Relaxed point defects in MgZnS2 (P-4m2)

Each is one defect in a periodic cell, named by the atoms that it adds and removes. Nearby atoms may have rearranged, and its site needn't be the most stable one. Unless it was free, the lattice is the bulk crystal's, which may come from another functional.

S in place of one Mg atom (Mg11S25Zn12, charge -2), loosely relaxed in r2SCAN:
48
Lattice="-3.9008 -7.8016 -5.5449 3.9008 -7.8016 5.5449 -7.8016 3.9008 5.5449" pbc="T T T"
S -3.939 -5.557 -3.554
Zn -1.998 -9.817 -2.75
Zn -6.042 -5.872 -2.626
Zn -1.843 -5.78 -2.561
S -1.893 -11.796 -1.455
S -5.919 -7.867 -1.404
S -1.904 -7.824 -1.418
S -6.05 -3.881 -1.324
S -1.936 -3.81 -1.328
Mg -3.9 -7.793 -0.057
Mg -3.987 -3.885 -0.025
Mg -8.269 -3.772 0.062
Mg 0.007 -3.805 0.103
S -0.01 -9.908 1.34
S -3.853 -9.771 1.335
S -0.001 -5.88 1.416
S -7.861 -5.791 1.427
S -3.903 -5.848 1.411
S -3.897 -1.968 1.47
S -7.791 -1.882 1.533
S 0.007 -1.937 1.546
Zn -5.842 -9.774 2.622
Zn -1.929 -9.879 2.711
Zn 1.882 -9.76 2.728
Zn -1.936 -5.911 2.74
Zn -5.878 -5.821 2.7
Zn 1.938 -5.984 2.808
Zn -1.899 -2.025 2.761
Zn -5.824 -1.927 2.786
S -5.841 -11.751 3.744
S -5.789 -7.793 3.93
S -1.916 -7.888 4.023
S 1.978 -7.903 4.012
S -1.945 -3.987 4.106
S -5.848 -3.906 4.066
S -5.891 0.015 4.096
Mg -3.895 -7.865 5.446
Mg 0.105 -7.886 5.445
Mg -7.671 -8.139 5.458
Mg 0.05 -3.976 5.513
Mg -3.906 -3.93 5.531
Mg -7.775 -3.975 5.575
Mg -3.966 0.037 5.561
S -7.096 -10.548 5.806
S -0.003 -5.953 6.93
S -3.966 -5.933 6.885
S -3.956 -1.951 6.926
Zn -2.011 -5.925 8.187

S in place of one Mg atom (Mg11S25Zn12, charge +3, atomic moments summing to 0.7 μB), loosely relaxed in r2SCAN:
48
Lattice="-3.9008 -7.8016 -5.5449 3.9008 -7.8016 5.5449 -7.8016 3.9008 5.5449" pbc="T T T"
Zn -5.953 -5.824 -2.684
S -1.981 -11.616 -1.456
S -5.819 -7.797 -1.465
S -1.932 -7.799 -1.417
S -2.016 -3.956 -1.443
S -5.96 -3.875 -1.416
Mg -3.945 -11.661 0.016
Mg -3.887 -7.819 0.03
Mg -3.981 -3.945 0.008
Mg -7.852 -3.926 0.095
S -0.017 -1.816 1.22
S -7.761 -5.912 1.43
S -7.828 -1.951 1.442
S -3.95 -1.966 1.41
S -3.891 -9.758 1.518
S 0.016 -9.727 1.53
S -3.885 -5.872 1.466
S 0.045 -5.833 1.481
S -0.04 -13.454 1.634
Zn -5.866 -9.435 2.606
Zn -5.878 -2.025 2.747
Zn -1.935 -9.718 2.845
Zn -9.539 -5.766 2.842
Zn -5.812 -5.844 2.772
Zn -1.945 -5.824 2.754
Zn -9.699 -1.99 2.806
Zn -2.16 -1.893 2.823
S -1.909 -3.847 4.022
S -5.842 -7.774 4.133
S -1.834 -7.749 4.088
S -5.851 -3.924 4.077
S -5.846 -0.09 4.08
S -6.133 -11.886 4.203
S 2.232 -7.959 4.225
Mg -7.823 -0.106 5.432
S -7.787 3.728 5.438
Mg -3.823 -7.844 5.486
Mg -7.81 -7.708 5.53
Mg -3.877 -3.922 5.463
Mg -3.884 -0.028 5.491
Mg 0.022 -7.775 5.635
Mg -7.752 -3.901 5.572
S -3.904 -5.878 6.922
S -0.042 -5.804 7.035
S -3.882 -1.982 6.971
Zn -5.793 -1.638 8.149
Zn -5.791 -6.075 8.214
Zn -2.022 -6.109 8.201

S in place of one Mg atom (Mg11S25Zn12, charge +1, atomic moments summing to 0.7 μB), relaxed in r2SCAN:
48
Lattice="-3.9008 -7.8016 -5.5449 3.9008 -7.8016 5.5449 -7.8016 3.9008 5.5449" pbc="T T T"
Zn -1.948 -9.73 -2.704
Zn -1.966 -5.861 -2.696
Zn -5.849 -5.838 -2.698
S -1.919 -11.698 -1.396
S -5.856 -7.802 -1.426
S -1.933 -7.802 -1.387
S -5.971 -3.886 -1.38
S -1.973 -3.893 -1.389
Mg -3.901 -11.695 0.015
Mg -3.902 -7.793 0.019
Mg -3.964 -3.909 0.029
Mg 0.026 -11.719 0.057
Mg -7.92 -3.895 0.076
Mg -0.018 -3.891 0.051
S -3.886 -9.751 1.482
S 0.003 -9.748 1.495
S -7.839 -5.856 1.47
S -3.893 -5.857 1.487
S 0.026 -5.867 1.484
S -7.851 -1.933 1.468
S -3.888 -1.948 1.466
S -0.01 -13.546 1.612
S 0.003 -2.048 1.598
Zn -5.874 -9.562 2.65
Zn -5.865 -1.947 2.743
Zn -1.939 -9.771 2.819
Zn -5.857 -5.834 2.764
Zn -1.934 -5.846 2.788
Zn -1.959 -1.958 2.821
S -6.021 -11.713 3.89
S 2.144 -7.816 3.923
S -5.844 -7.784 4.105
S -1.823 -7.806 4.1
S -5.865 -3.886 4.063
S -1.943 -3.919 4.121
S -5.896 -0.006 4.092
Mg -3.836 -7.853 5.478
Mg -3.92 -3.899 5.5
Mg -3.921 0.045 5.504
Mg 0.105 -7.808 5.595
Mg -7.773 -3.907 5.563
S -3.907 -5.89 6.911
S -3.907 -1.921 6.935
S 0.029 -5.848 7.01
Zn -5.819 -6.043 8.216
Zn -1.97 -6.037 8.165
Zn -5.815 -1.766 8.233
S -3.877 -3.939 10.605

S in place of one Mg atom (Mg11S25Zn12, charge -1, atomic moments summing to 0.7 μB), loosely relaxed in r2SCAN:
48
Lattice="-3.9008 -7.8016 -5.5449 3.9008 -7.8016 5.5449 -7.8016 3.9008 5.5449" pbc="T T T"
Zn -2.03 -9.791 -2.816
Zn -6.017 -5.887 -2.601
S -1.964 -11.742 -1.5
S -5.885 -7.868 -1.411
S -1.935 -7.839 -1.437
S -5.9 -3.881 -1.38
S -1.941 -3.864 -1.404
Mg -3.898 -7.816 -0.014
Mg -7.925 -3.914 -0.004
Mg -3.909 -3.901 0.024
Mg 0.001 -3.82 0.062
S -3.86 -9.783 1.397
S 0.01 -9.841 1.359
S -7.824 -5.863 1.448
S -3.897 -5.87 1.445
S -0.021 -5.866 1.402
S -7.83 -1.957 1.456
S -3.897 -1.966 1.478
S -0.018 -1.924 1.474
S -0.035 -13.346 1.859
Zn -5.82 -9.8 2.72
Zn -1.906 -9.809 2.709
Zn -5.863 -5.86 2.743
Zn 1.926 -5.908 2.746
Zn -1.929 -5.896 2.763
Zn -5.855 -1.954 2.765
Zn -1.885 -2.03 2.755
Zn -9.635 -1.945 2.934
S -5.816 -11.744 3.946
S -5.798 -7.821 4.022
S 1.937 -7.848 3.973
S -1.897 -7.865 4.055
S -1.952 -3.968 4.113
S -5.855 -3.915 4.064
S -5.878 -0.02 4.09
Mg -7.78 -7.977 5.418
Mg 0.097 -7.861 5.501
Mg -3.867 -7.844 5.486
Mg 0.027 -3.952 5.528
Mg -7.789 -3.944 5.548
Mg -3.912 -3.928 5.536
S -7.719 -10.568 5.635
Mg -3.943 -0.022 5.559
S -3.906 -5.91 6.936
S 0.018 -5.914 6.977
S -3.905 -1.976 6.973
Zn -5.865 -5.871 8.26
Zn -1.971 -5.894 8.279

S in place of one Zn atom (Mg12S25Zn11, charge +4), loosely relaxed in r2SCAN:
48
Lattice="-3.9008 -7.8016 -5.5449 3.9008 -7.8016 5.5449 -7.8016 3.9008 5.5449" pbc="T T T"
S -3.689 -5.84 -3.924
S -1.98 -5.847 -2.773
Zn -6.155 -5.826 -2.522
S -1.969 -7.543 -1.655
S -1.979 -4.135 -1.645
S -5.844 -7.836 -1.506
S -1.931 -11.722 -1.408
S -5.897 -3.833 -1.417
Mg -3.916 -11.675 -0.001
Mg -7.764 -7.835 0
Mg -7.887 -3.972 -0.036
Mg -4.04 -7.748 0.065
Mg -4.035 -3.978 0.081
S -3.881 -9.718 1.407
S -7.77 -5.857 1.439
S -3.861 -1.981 1.409
S -0.022 -2.021 1.403
S -0.057 -9.689 1.45
S -3.868 -5.865 1.505
S -0.009 -5.855 1.518
S -8.072 -1.921 1.652
Zn -9.739 -6.255 2.49
Zn -5.848 -9.736 2.695
Zn -2.018 -9.681 2.778
Zn -5.825 -5.882 2.773
Zn -1.941 -2.03 2.775
Zn -1.941 -5.867 2.856
Zn -5.48 -1.975 3.025
S -5.838 -11.678 4.023
S -5.859 -7.823 4.058
S -5.845 -3.939 4.094
S -1.944 -3.91 4.105
S -5.822 0.012 4.075
S -1.972 -7.823 4.156
S 1.962 -7.78 4.161
Mg -7.744 -7.655 5.486
Mg -3.962 -7.662 5.474
Mg -7.723 3.769 5.463
Mg -0.02 -7.792 5.568
Mg -3.865 -3.888 5.553
Mg -7.71 -3.815 5.591
Mg -7.704 -0.11 5.56
S -3.895 -5.839 7.018
S 0.021 -5.832 6.986
S -3.924 -1.951 7.004
Zn -5.864 -5.476 8.076
Zn -1.922 -5.838 8.293
Zn -5.828 -1.955 8.336

S in place of one Zn atom (Mg12S25Zn11, charge +2), loosely relaxed in r2SCAN:
48
Lattice="-3.9008 -7.8016 -5.5449 3.9008 -7.8016 5.5449 -7.8016 3.9008 5.5449" pbc="T T T"
Zn -6.019 -5.836 -2.586
S -1.951 -7.951 -1.54
S -5.849 -7.83 -1.477
S -1.918 -11.738 -1.423
S -5.863 -3.857 -1.419
S -1.978 -3.649 -1.423
Mg -7.854 -3.997 -0.052
Mg -3.941 -7.801 0.008
Mg -3.92 -3.878 0.035
Mg -0.017 -3.893 0.01
S -3.891 -9.744 1.435
S -7.768 -5.883 1.429
S -3.868 -5.854 1.429
S -0.012 -5.848 1.439
S 0.174 -13.689 1.532
S -0.015 -9.718 1.469
S -7.994 -1.989 1.53
S 0 -1.96 1.467
S -3.947 -1.926 1.465
Zn -5.858 -9.746 2.721
Zn -9.721 -6.032 2.671
Zn -5.808 -5.878 2.733
S -9.755 -2.029 2.749
Zn -1.974 -9.718 2.77
Zn -1.941 -5.864 2.78
Zn -1.964 -1.988 2.751
Zn -5.694 -1.947 2.959
S -5.848 -11.694 4.04
S -5.85 -7.815 4.063
S -1.969 -7.81 4.123
S 1.958 -7.715 4.139
S -5.858 -3.937 4.074
S -1.946 -3.909 4.077
S -5.871 0.027 4.099
Mg -7.748 -7.705 5.522
Mg -3.944 -7.712 5.507
Mg -3.887 -3.904 5.53
Mg -0.004 -3.888 5.532
Mg -3.896 -0.033 5.532
Mg -7.758 3.797 5.484
Mg -0.011 -7.782 5.554
Mg -7.769 -3.886 5.557
S -3.903 -5.835 7
S 0.032 -5.833 7.006
S -3.912 -1.962 6.983
Zn -1.945 -5.846 8.286
Zn -5.849 -5.682 8.291
Zn -5.849 -1.938 8.289

S in place of one Zn atom (Mg12S25Zn11, charge +3, atomic moments summing to 0.7 μB), loosely relaxed in r2SCAN:
48
Lattice="-3.9008 -7.8016 -5.5449 3.9008 -7.8016 5.5449 -7.8016 3.9008 5.5449" pbc="T T T"
S -3.695 -5.941 -4.009
Zn -6.095 -5.838 -2.571
S -1.947 -7.726 -1.671
S -5.853 -7.825 -1.486
S -1.917 -11.705 -1.43
S -5.867 -3.854 -1.442
S -1.983 -3.572 -1.294
Mg -7.863 -4.023 -0.092
Mg -3.903 -11.675 -0.019
Mg -3.993 -7.751 0.028
Mg -4 -3.895 0.09
S -3.874 -9.717 1.398
S -0.035 -9.713 1.447
S -7.756 -5.878 1.423
S -3.869 -5.85 1.468
S -0.019 -5.843 1.495
S -0.011 -1.952 1.469
S -3.918 -1.921 1.465
S -8.027 -2.045 1.554
Zn -9.715 -6.082 2.587
Zn -5.839 -9.747 2.693
S -9.761 -2.089 2.69
Zn -1.988 -9.703 2.758
Zn -5.814 -5.884 2.754
Zn -1.955 -5.859 2.832
Zn -1.966 -2.006 2.781
Zn -5.6 -1.959 3.012
S -5.841 -11.706 3.996
S -5.85 -7.831 4.051
S -1.974 -7.824 4.132
S 1.95 -7.747 4.136
S -5.848 -3.944 4.086
S -1.954 -3.906 4.105
S -5.859 0.024 4.094
Mg -7.742 3.761 5.431
Mg -7.74 -7.698 5.503
Mg -3.953 -7.721 5.493
Mg -3.889 -0.045 5.54
Mg -0.017 -7.784 5.551
Mg -3.885 -3.918 5.56
Mg -7.71 -3.84 5.597
Mg -7.751 -0.017 5.605
S -3.918 -5.869 7.005
S 0.027 -5.828 6.977
S -3.914 -1.966 6.992
Zn -1.944 -5.864 8.257
Zn -5.867 -5.688 8.256
Zn -5.835 -1.943 8.307

S in place of one Zn atom (Mg12S25Zn11, charge +1, atomic moments summing to 0.6 μB), loosely relaxed in r2SCAN:
48
Lattice="-3.9008 -7.8016 -5.5449 3.9008 -7.8016 5.5449 -7.8016 3.9008 5.5449" pbc="T T T"
Zn -5.987 -5.84 -2.692
S -1.969 -7.857 -1.531
S -5.861 -7.803 -1.452
S -5.845 -3.882 -1.455
S -1.938 -11.713 -1.434
S -1.979 -3.758 -1.42
Mg -3.908 -11.684 0.005
Mg -7.8 -7.81 0.015
Mg -3.982 -7.746 0.049
Mg -7.787 -3.927 -0.027
Mg -3.908 -3.865 0.015
Mg -0.029 -3.885 -0.017
S -0.148 -13.711 1.448
S -3.887 -9.72 1.436
S -0.032 -9.721 1.426
S -7.768 -5.85 1.454
S -3.89 -5.816 1.472
S -0.008 -5.819 1.454
S -7.635 -1.977 1.451
S -3.875 -1.917 1.463
S 0.004 -1.947 1.458
S -9.783 -2.37 2.555
Zn -9.734 -6.008 2.662
Zn -5.842 -9.735 2.76
Zn -1.954 -9.732 2.776
Zn 1.926 -9.703 2.752
Zn -5.83 -5.858 2.793
Zn -1.942 -5.842 2.795
Zn -1.94 -1.958 2.775
Zn -5.725 -1.927 2.861
S -5.843 -11.675 4.091
S -5.835 -7.808 4.114
S -1.956 -7.796 4.096
S 1.923 -7.776 4.085
S -5.831 -3.901 4.099
S -1.944 -3.889 4.099
S -5.849 0.025 4.123
Mg -7.779 -7.776 5.55
Mg -3.89 -7.763 5.56
Mg -0.011 -7.78 5.55
Mg -3.882 -3.889 5.563
Mg -7.732 -3.849 5.574
S -3.909 -5.831 7.013
S -0.04 -5.83 7.004
S -3.9 -1.941 7.015
Zn -1.972 -5.838 8.334
Zn -5.849 -1.949 8.315
Mg -3.918 -3.96 11.028

Mg in place of one S atom (Mg13S23Zn12, charge +2), relaxed in r2SCAN:
48
Lattice="-3.9008 -7.8016 -5.5449 3.9008 -7.8016 5.5449 -7.8016 3.9008 5.5449" pbc="T T T"
Mg -3.87 -7.283 -3.052
Zn -6.123 -5.683 -2.747
S -2.005 -7.757 -1.46
S -5.78 -7.741 -1.5
S -1.918 -11.745 -1.414
S -5.847 -3.87 -1.422
S -1.945 -3.815 -1.411
Mg -7.792 -7.791 0.013
Mg -7.812 -3.898 0.026
Mg 0.02 -7.843 0.057
Mg -3.91 -3.921 0.05
Mg -0.019 -11.967 0.159
Mg -3.913 -7.778 0.166
S -0.057 -9.87 1.419
S -0.025 -5.822 1.42
S -7.713 -1.921 1.431
S -3.902 -1.931 1.443
S -3.895 -9.77 1.462
S -7.764 -5.85 1.461
S -3.936 -5.826 1.536
S 0.032 -1.803 1.49
Zn -5.849 -9.712 2.745
Zn -1.957 -9.731 2.779
Zn -9.613 -5.939 2.822
Zn -1.942 -5.835 2.775
Zn -2.025 -1.999 2.769
Zn -5.801 -1.945 2.815
Zn -5.875 -5.884 2.873
Zn -9.395 -1.778 2.907
S -5.772 -11.704 4.011
S 1.859 -7.8 3.981
S -1.959 -7.788 4.055
S -5.882 -3.892 4.11
S -1.959 -3.881 4.085
S -5.827 0.026 4.103
S -5.917 -7.861 4.168
Mg -3.899 -7.774 5.501
Mg -0.027 -7.817 5.503
Mg -3.915 -3.888 5.546
Mg -0.012 -3.87 5.511
Mg -7.764 0.039 5.558
S -0.064 -5.849 6.925
S -3.924 -5.851 6.981
S -3.898 -1.933 6.986
Zn -5.903 -5.847 8.214
Zn -1.983 -5.873 8.273
Zn -5.867 -1.914 8.26
Mg -3.918 -4.051 10.704

Mg in place of one S atom (Mg13S23Zn12, charge +4), relaxed in r2SCAN:
48
Lattice="-3.9008 -7.8016 -5.5449 3.9008 -7.8016 5.5449 -7.8016 3.9008 5.5449" pbc="T T T"
Zn -6.601 -5.885 -2.535
S -2.017 -11.704 -1.62
S -2.067 -7.711 -1.528
S -5.695 -4.026 -1.488
S -2.066 -3.975 -1.523
S -5.716 -7.702 -1.438
Mg -3.874 -5.857 -1.381
Mg -7.766 -3.913 -0.018
Mg -0.021 -3.87 0.017
Mg -3.869 -8.064 0.28
Mg -3.875 -3.622 0.255
S -0.046 -9.837 1.335
S -3.855 -5.835 1.27
S -7.571 -1.913 1.322
S -0.015 -5.85 1.355
S -7.788 -5.833 1.42
S -0.036 -1.857 1.405
S -3.879 -10.01 1.505
S -3.836 -1.714 1.554
Zn -9.77 -5.852 2.621
Zn -5.878 -9.797 2.704
Zn -1.918 -9.806 2.7
Zn -1.894 -5.861 2.708
Zn -5.806 -5.817 2.658
Zn -5.749 -1.897 2.849
Zn -1.894 -1.936 2.785
Zn -8.971 -1.937 3.001
S -5.745 -7.805 3.923
S -1.957 -7.848 3.943
S 1.865 -7.803 3.943
S -5.782 -11.707 4.042
S -5.88 -3.913 4.011
S -1.992 -3.908 3.993
S -5.875 0.054 4.114
Mg -7.778 -7.406 5.018
Mg -0.047 -7.787 5.415
Mg -3.861 -7.743 5.44
Mg -0.033 -3.952 5.398
Mg -7.79 -3.903 5.521
Mg -3.924 -3.927 5.474
Mg -3.919 -0.012 5.57
S -3.978 -5.866 6.949
S -0.186 -5.868 6.874
S -3.871 -1.987 6.926
Zn -5.841 -1.953 8.148
Zn -5.925 -5.846 8.166
Zn -2.086 -5.868 8.264
Mg -3.938 -4.244 10.671

Mg in place of one S atom (Mg13S23Zn12, charge -2), relaxed in r2SCAN:
48
Lattice="-3.9008 -7.8016 -5.5449 3.9008 -7.8016 5.5449 -7.8016 3.9008 5.5449" pbc="T T T"
Mg -3.872 -6.979 -3.143
Zn -1.892 -9.831 -2.63
S -5.742 -7.836 -1.459
S -1.898 -11.782 -1.404
S -1.985 -7.842 -1.4
S -5.994 -3.733 -1.268
S -1.849 -3.679 -1.293
Mg -3.917 -3.92 -0.052
Mg -0.022 -7.924 0.021
Mg -7.685 -7.767 0.003
Mg -3.88 -7.875 0.102
Mg -7.943 -3.821 0.145
Mg -0.013 -12.493 0.468
S -0.085 -9.996 1.357
S -0.017 -5.838 1.372
S -3.926 -9.828 1.492
S -7.785 -5.853 1.507
S -3.933 -5.86 1.464
S -3.826 -1.974 1.463
S -7.611 -1.869 1.537
S 0.07 -1.723 1.492
Zn -1.93 -13.138 2.415
Zn -9.775 -1.427 2.476
Zn 1.824 -9.791 2.667
Zn -1.943 -5.846 2.724
Zn 1.915 -5.816 2.746
Zn -5.871 -9.792 2.849
Zn -1.936 -9.769 2.78
Zn -5.72 -1.959 2.836
Zn -1.907 -1.979 2.785
Zn -5.848 -5.94 2.876
S 1.787 -7.842 3.898
S -5.809 -11.835 4.008
S -1.954 -7.779 4.031
S -5.834 -3.93 4.134
S -1.931 -3.923 4.072
S -5.922 -7.882 4.183
S -5.778 -0.007 4.164
Mg -3.898 -7.844 5.501
Mg -0.005 -7.832 5.523
Mg 0.029 -3.953 5.528
Mg -3.87 -3.911 5.559
Mg -7.715 0.147 5.63
S -0.182 -5.899 6.931
S -3.98 -5.883 6.956
S -3.889 -1.945 6.985
Zn -2.032 -5.951 8.267
Mg -3.98 -3.59 10.703

Mg in place of one S atom (Mg13S23Zn12, charge -4), loosely relaxed in r2SCAN:
48
Lattice="-3.9008 -7.8016 -5.5449 3.9008 -7.8016 5.5449 -7.8016 3.9008 5.5449" pbc="T T T"
Zn -2.036 -9.572 -2.786
Mg -4.541 -6.093 -1.936
S -1.993 -11.608 -1.705
S -2.09 -7.756 -1.362
S -1.976 -3.771 -1.421
S -5.718 -3.975 -1.072
S -5.703 -8.031 -1.007
Mg -0.172 -15.323 0.005
Mg -7.813 -3.769 0.04
Mg -0.062 -3.785 -0.023
Mg -3.682 -11.847 0.075
Mg -7.805 -7.747 0.1
Mg -3.732 -3.7 0.179
Mg -3.696 -8.072 0.403
Zn -1.365 -13.496 1.195
S 0.049 -9.678 1.209
S -3.77 -5.821 1.446
S -0.026 -5.78 1.379
S -0.034 -1.822 1.392
S -7.828 -5.748 1.476
S -7.778 -1.867 1.49
S -3.778 -1.803 1.623
Zn 1.065 -13.254 1.671
S -3.763 -10.036 1.689
Zn -1.558 -11.278 2.146
Zn 1.823 -9.778 2.672
Zn 1.908 -5.86 2.732
Zn -5.782 -5.759 2.659
Zn -5.851 -1.854 2.727
Zn -5.81 -9.813 2.793
Zn -1.872 -5.901 2.894
Zn -1.81 -1.895 2.906
S 1.852 -7.838 3.937
S -5.771 -7.72 3.896
S -5.796 -3.832 4.042
S -1.922 -7.803 4.115
S -1.835 -3.907 4.146
S -5.923 -11.716 4.163
S -5.844 0.036 4.179
Mg -7.794 -7.845 5.323
Mg -7.839 -3.803 5.427
Mg -3.882 -7.805 5.502
Mg 0.01 -7.726 5.548
Mg -3.843 -3.895 5.521
S -3.973 -5.83 6.962
S -3.899 -1.971 7.012
S -0.189 -5.908 7.063
Zn -2.063 -5.83 8.322

Mg in place of one S atom (Mg13S23Zn12, charge +3, atomic moments summing to 0.3 μB), relaxed in r2SCAN:
48
Lattice="-3.9008 -7.8016 -5.5449 3.9008 -7.8016 5.5449 -7.8016 3.9008 5.5449" pbc="T T T"
Mg -3.884 -7.383 -3.019
Zn -6.363 -5.723 -2.528
S -1.982 -11.741 -1.485
S -5.782 -7.76 -1.498
S -2.004 -7.759 -1.469
S -5.835 -3.864 -1.413
S -1.93 -3.81 -1.403
Mg -7.809 -7.804 0.037
Mg 0.034 -7.824 0.085
Mg -7.797 -3.875 0.051
Mg -3.895 -3.919 0.055
Mg -3.909 -7.764 0.19
S -0.072 -9.836 1.447
S -0.041 -5.825 1.436
S -7.706 -1.907 1.447
S -3.907 -1.934 1.444
S -3.902 -9.77 1.454
S -7.75 -5.843 1.455
S -3.914 -5.811 1.533
S 0.024 -1.82 1.478
Zn -5.854 -9.733 2.733
Zn -2 -9.722 2.788
Zn -9.61 -5.939 2.774
Zn -5.844 -5.848 2.849
Zn -1.949 -5.839 2.804
Zn -2.049 -2.046 2.756
Zn -5.785 -1.937 2.826
Zn -9.212 -1.808 3.074
S -5.741 -11.703 4.015
S 1.851 -7.796 3.986
S -5.843 -7.841 4.107
S -1.961 -7.793 4.068
S -5.894 -3.883 4.113
S -1.965 -3.886 4.098
S -5.824 0.043 4.107
Mg -7.818 -7.716 5.407
Mg -3.883 -7.758 5.527
Mg -0.03 -7.834 5.504
Mg -3.924 -3.889 5.54
Mg -0.023 -3.866 5.521
Mg -7.751 0.008 5.574
S -0.056 -5.859 6.918
S -3.932 -5.835 6.993
S -3.892 -1.944 6.988
Zn -5.903 -5.846 8.215
Zn -5.862 -1.949 8.224
Zn -1.982 -5.869 8.252
Mg -3.905 -4.272 10.578

Mg in place of one S atom (Mg13S23Zn12, charge +1, atomic moments summing to 0.5 μB), relaxed in r2SCAN:
48
Lattice="-3.9008 -7.8016 -5.5449 3.9008 -7.8016 5.5449 -7.8016 3.9008 5.5449" pbc="T T T"
Mg -3.81 -7.211 -3.007
S -5.76 -7.728 -1.512
S -5.854 -3.933 -1.493
S -1.908 -11.759 -1.373
S -1.978 -7.79 -1.408
S -1.906 -3.851 -1.42
Mg -7.738 -7.762 0.002
Mg -7.777 -3.904 0.009
Mg -3.914 -3.936 -0.012
Mg 0.013 -7.845 0.061
Mg -3.906 -7.813 0.153
Mg -0.051 -12.075 0.323
S -0.062 -9.872 1.439
S -0.02 -5.814 1.429
S -3.854 -1.954 1.424
S -7.584 -1.926 1.413
S -3.935 -9.786 1.49
S -7.772 -5.843 1.487
S -3.965 -5.837 1.518
S 0.055 -1.774 1.507
Zn -2.027 -13.424 2.4
Zn -9.539 -1.696 2.569
Zn 1.872 -9.769 2.725
Zn -1.967 -5.825 2.745
Zn -1.972 -9.754 2.794
Zn -5.874 -9.702 2.798
Zn -5.732 -1.956 2.833
Zn -1.992 -1.955 2.791
Zn -9.601 -5.92 2.903
Zn -5.885 -5.9 2.902
S -1.985 -7.778 4.033
S 1.824 -7.79 3.991
S -5.82 -11.697 4.07
S -5.86 -3.901 4.136
S -1.971 -3.878 4.07
S -5.803 0.019 4.127
S -5.957 -7.864 4.232
Mg -3.901 -7.78 5.515
Mg -0.071 -7.809 5.517
Mg -0.035 -3.878 5.511
Mg -3.899 -3.887 5.57
Mg -7.756 0.046 5.563
S -0.169 -5.843 6.922
S -3.955 -5.848 7.007
S -3.897 -1.914 6.994
Zn -2.017 -5.868 8.317
Zn -5.868 -1.896 8.276
Mg -3.979 -4.057 10.745

Mg in place of one S atom (Mg13S23Zn12, charge -1, atomic moments summing to 0.3 μB), relaxed in r2SCAN:
48
Lattice="-3.9008 -7.8016 -5.5449 3.9008 -7.8016 5.5449 -7.8016 3.9008 5.5449" pbc="T T T"
Mg -3.824 -6.994 -2.965
Zn -1.863 -9.808 -2.632
S -1.895 -11.764 -1.386
S -5.746 -7.812 -1.427
S -2.003 -7.846 -1.356
S -5.906 -3.914 -1.406
S -1.864 -3.793 -1.363
Mg -0.011 -7.887 0.049
Mg -7.712 -7.756 0.023
Mg -3.902 -3.923 -0.039
Mg -7.825 -3.866 0.056
Mg -3.897 -7.884 0.173
Mg 0 -12.37 0.431
S -0.072 -9.964 1.386
S -0.013 -5.811 1.404
S -3.823 -1.964 1.45
S -7.529 -1.888 1.429
S -3.931 -9.851 1.517
S -7.779 -5.835 1.512
S -3.942 -5.85 1.489
S 0.061 -1.671 1.486
Zn -2.002 -13.332 2.224
Zn -9.668 -1.496 2.3
Zn 1.827 -9.797 2.719
Zn -1.95 -5.839 2.735
Zn -5.875 -9.767 2.838
Zn -1.939 -9.824 2.797
Zn 1.927 -5.808 2.756
Zn -5.714 -1.949 2.84
Zn -1.926 -1.938 2.789
Zn -5.855 -5.919 2.887
S -1.96 -7.804 4.003
S 1.806 -7.825 3.957
S -5.831 -11.772 4.066
S -5.845 -3.911 4.139
S -1.952 -3.893 4.058
S -5.932 -7.871 4.195
S -5.793 0.011 4.159
Mg -3.887 -7.797 5.484
Mg -0.049 -7.826 5.52
Mg -0.005 -3.925 5.505
Mg -3.88 -3.898 5.568
Mg -7.748 0.143 5.61
S -0.262 -5.874 6.911
S -3.998 -5.865 6.98
S -3.895 -1.935 6.999
Zn -2.08 -5.898 8.316
Mg -3.996 -3.679 10.808

Mg in place of one S atom (Mg13S23Zn12, charge -3, atomic moments summing to 0.4 μB), relaxed in r2SCAN:
48
Lattice="-3.9008 -7.8016 -5.5449 3.9008 -7.8016 5.5449 -7.8016 3.9008 5.5449" pbc="T T T"
Zn -2.032 -9.622 -2.837
Zn -2.54 -5.791 -2.658
Mg -5.931 -5.881 -2.423
S -2.003 -11.627 -1.7
S -1.925 -7.804 -1.398
S -1.937 -3.744 -1.366
S -5.846 -7.963 -1.189
S -5.961 -3.781 -1.129
Mg -0.096 -15.265 -0.059
Mg -3.89 -3.835 0.025
Mg -0.023 -3.767 0.048
Mg -3.694 -11.857 0.057
Mg -3.794 -7.934 0.131
Mg -7.841 -7.825 0.13
Mg -7.944 -3.741 0.158
S 0.183 -9.693 1.22
Zn -0.372 -13.275 1.362
S -3.802 -5.84 1.41
S -0.01 -5.786 1.402
S -0.052 -1.757 1.396
S -3.733 -9.922 1.486
S -7.803 -5.8 1.475
S -3.852 -1.915 1.536
S -7.898 -1.836 1.61
Zn -1.539 -11.197 2.041
Zn -5.707 -9.836 2.718
Zn 1.925 -5.88 2.744
Zn -5.757 -5.804 2.684
Zn -5.88 -1.89 2.726
Zn -1.895 -1.946 2.839
Zn -1.909 -5.904 2.863
S -5.695 -7.785 3.902
S 1.868 -7.809 4.018
S -5.759 -3.864 4.033
S -5.886 -11.721 4.103
S -1.924 -7.786 4.116
S -1.824 -3.921 4.126
S -5.851 0.009 4.18
Mg -7.743 -7.737 5.173
Mg -3.846 -7.828 5.536
Mg -3.814 -3.908 5.512
Mg -7.733 -3.81 5.476
Mg -0.028 -7.799 5.552
S -3.913 -5.838 6.971
S -3.876 -2.014 7.041
S -0.12 -5.945 7.105
Zn -2.037 -5.868 8.341
Zn -5.876 -5.841 8.259
